Relaxed crystal structures

K3GaF6 (Fm-3m), relaxed in HSE06:
{"group": "Fm-3m", "cell": {"a": 8.771}, "sites": [["Ga", "4a", 0, 0, 0], ["K", "4b", 0.5, 0.5, 0.5], ["K", "8c", 0.25, 0.25, 0.25], ["F", "24e", 0.2159, 0, 0]]}

KAgF2 (I41/amd), relaxed in HSE06:
{"group": "I4_1/amd", "origin": 1, "cell": {"a": 5.294, "c": 9.995}, "sites": [["K", "4a", 0, 0, 0], ["Ag", "4b", 0, 0, 0.5], ["F", "8e", 0, 0, 0.2665]]}

KCuF2 (I41/amd), relaxed in HSE06:
{"group": "I4_1/amd", "origin": 1, "cell": {"a": 5.598, "c": 8.876}, "sites": [["K", "4a", 0, 0, 0], ["Cu", "4b", 0, 0, 0.5], ["F", "8e", 0, 0, 0.2904]]}

KLiF2 (I41/amd), relaxed in HSE06:
{"group": "I4_1/amd", "origin": 1, "cell": {"a": 5.153, "c": 8.841}, "sites": [["K", "4a", 0, 0, 0], ["Li", "4b", 0, 0, 0.5], ["F", "8e", 0, 0, 0.2947]]}

KLiF2 (I-42d), relaxed in HSE06:
{"group": "I-42d", "cell": {"a": 5.676, "c": 7.12}, "sites": [["Li", "4a", 0, 0, 0], ["K", "4b", 0, 0, 0.5], ["F", "8d", 0.1462, 0.25, 0.125]]}

KLiF2 (C2/c), relaxed in HSE06:
{"group": "C2/c", "cell": {"a": 6.52, "b": 8.834, "c": 4.826, "beta": 118.74}, "sites": [["K", "4e", 0, 0.3543, 0.25], ["Li", "4e", 0, 0.976, 0.25], ["F", "8f", 0.1884, 0.0973, 0.1526]]}

KNaF2 (I41/amd), relaxed in HSE06:
{"group": "I4_1/amd", "origin": 1, "cell": {"a": 5.109, "c": 9.9}, "sites": [["K", "4a", 0, 0, 0], ["Na", "4b", 0, 0, 0.5], ["F", "8e", 0, 0, 0.2712]]}

K2BeF4 (I-4), relaxed in HSE06:
{"group": "I-4", "cell": {"a": 6.401, "c": 6.386}, "sites": [["Be", "2a", 0, 0, 0], ["K", "2b", 0, 0, 0.5], ["K", "2d", 0, 0.5, 0.75], ["F", "8g", 0.1434, 0.1381, 0.1403]]}

K2MgF4 (I4/mmm), relaxed in HSE06:
{"group": "I4/mmm", "cell": {"a": 3.99, "c": 13.226}, "sites": [["Mg", "2a", 0, 0, 0], ["K", "4e", 0, 0, 0.3523], ["F", "4c", 0, 0.5, 0], ["F", "4e", 0, 0, 0.1514]]}
